Relaxed point defects in Ba2AlS2Sb (Pnma)

Each is one defect in a periodic cell, named by the atoms that it adds and removes. Nearby atoms may have rearranged, and its site needn't be the most stable one. Unless it was free, the lattice is the bulk crystal's, which may come from another functional.

One S vacancy (Al12Ba24S23Sb12), relaxed in HSE06:
71
Lattice="12.3361 0 0 0 13.3152 0 0 0 13.4651" pbc="T T T"
Ba 3.966 3.333 0.809
Ba 3.995 7.767 0.787
Ba 3.966 12.201 0.809
S 1.6 1.11 1.205
S 1.446 5.563 1.209
S 1.446 9.972 1.209
Ba 11.717 3.287 1.927
Ba 11.58 7.767 1.907
Ba 11.717 12.248 1.927
Sb 7.547 3.305 1.953
Sb 7.674 7.767 1.956
Sb 7.547 12.23 1.953
S 4.431 5.569 2.955
S 4.431 9.965 2.955
Al 8.324 1.11 3.314
Al 8.322 5.519 3.319
Al 8.322 10.016 3.319
Al 2.675 1.11 3.376
Al 2.214 5.559 3.419
Al 2.214 9.975 3.419
S 10.551 5.492 3.733
S 10.551 10.042 3.733
S 10.543 1.11 3.76
Sb 1.592 3.314 4.749
Sb 1.592 12.221 4.749
Ba 5.353 3.311 4.81
Sb 1.453 7.767 4.78
Ba 5.43 7.767 4.839
Ba 5.353 12.223 4.81
S 7.531 1.11 5.504
S 7.57 5.518 5.521
S 7.57 10.017 5.521
Ba 10.137 3.325 5.934
Ba 10.146 7.767 5.895
Ba 10.137 12.209 5.934
Ba 2.161 1.11 7.512
Ba 2.185 5.543 7.523
Ba 2.185 9.992 7.523
S 4.74 3.325 7.941
S 4.739 7.767 7.948
S 4.74 12.21 7.941
Ba 6.907 1.11 8.641
Ba 6.91 5.544 8.641
Ba 6.91 9.991 8.641
Sb 10.834 1.11 8.686
Sb 10.836 5.55 8.678
Sb 10.836 9.985 8.678
S 1.75 3.324 9.69
S 1.75 7.767 9.692
S 1.75 12.21 9.69
Al 3.969 3.322 10.139
Al 10.144 3.331 10.069
Al 3.965 7.767 10.147
Al 10.131 7.767 10.059
Al 3.969 12.213 10.139
Al 10.144 12.204 10.069
S 7.926 3.331 10.516
S 7.914 7.767 10.518
S 7.926 12.203 10.516
Sb 4.691 1.11 11.521
Sb 4.669 5.539 11.523
Sb 4.669 9.995 11.523
Ba 0.769 1.11 11.57
Ba 0.747 5.549 11.561
Ba 0.747 9.986 11.561
S 10.917 3.324 12.276
S 10.909 7.767 12.257
S 10.917 12.21 12.276
Ba 8.366 1.11 12.673
Ba 8.358 5.546 12.68
Ba 8.358 9.988 12.68
